Relaxed surfaces of Tl3In3WO12 (R3)

Miller indices refer to the conventional cell with roughly a = 9.6 Å, c = 9.2 Å. A slab's termination, or an adsorbate's site, needn't be the most stable one. Unless it was free, the lattice is the bulk crystal's, which may come from another functional.

A (0001) slab (12 In, 48 O, 12 Tl and 4 W atoms), relaxed in r2SCAN with the first 32 atoms held:
76
Lattice="9.6062 0 0 4.8031 8.3193 0 0 0 26.0755" pbc="T T F"
O 5.971 1.172 11.038
O 2.833 2.562 11.038
O 5.605 4.585 11.038
In 3.984 0.631 11.408
In 7.068 3.135 11.408
In 3.357 4.554 11.408
W 9.606 5.546 11.498
Tl 10.474 2.083 11.732
Tl 6.173 6.526 11.732
Tl 12.172 8.03 11.732
O 2.089 0.125 12.205
O 8.454 1.746 12.205
O 3.867 6.448 12.205
O 10.69 4.358 12.57
O 8.035 5.202 12.57
O 10.094 7.079 12.57
O 4.112 1.33 13.505
O 6.399 2.896 13.505
O 3.899 4.093 13.505
O 10.409 1.811 14.106
O 5.971 6.719 14.106
O 12.439 8.108 14.106
In 2.265 0.361 14.476
In 8.161 1.781 14.476
In 3.984 6.177 14.476
W 4.803 2.773 14.566
Tl 10.976 3.753 14.8
Tl 7.369 5.257 14.8
Tl 10.474 7.629 14.8
O 8.67 3.675 15.272
O 11.695 5.671 15.272
O 8.454 7.292 15.272
O 1.629 0.05 7.361
O 8.749 1.386 7.361
O 4.032 6.884 7.361
O 10.821 4.054 7.908
O 7.706 5.24 7.908
O 10.291 7.345 7.908
W 0 0 8.179
In 8.877 3.352 8.427
In 11.871 6.011 8.427
In 8.071 7.275 8.427
Tl 6.192 0.868 8.691
Tl 2.459 2.523 8.691
Tl 5.759 4.928 8.691
O 3.817 0.964 9.028
O 6.863 2.824 9.028
O 3.729 4.531 9.028
O 10.065 1.603 9.485
O 5.962 7.12 9.485
O 12.791 7.915 9.485
O 8.852 4.129 10.446
O 11.211 5.601 10.446
O 8.756 6.908 10.446
O 5.759 1.494 15.641
O 3.217 2.585 15.641
O 5.433 4.24 15.641
O 1.609 0.263 16.523
O 8.574 1.262 16.523
O 4.227 6.795 16.523
O 10.74 4.006 17.373
O 7.706 5.334 17.373
O 10.373 7.298 17.373
In 8.747 3.239 17.468
In 12.034 5.956 17.468
In 8.038 7.444 17.468
W 0 0 17.77
Tl 6.168 0.977 17.878
Tl 2.565 2.489 17.878
Tl 5.676 4.853 17.878
O 3.861 0.939 18.369
O 6.863 2.874 18.369
O 3.686 4.506 18.369
O 9.96 1.596 18.623
O 6.009 7.215 18.623
O 12.85 7.827 18.623
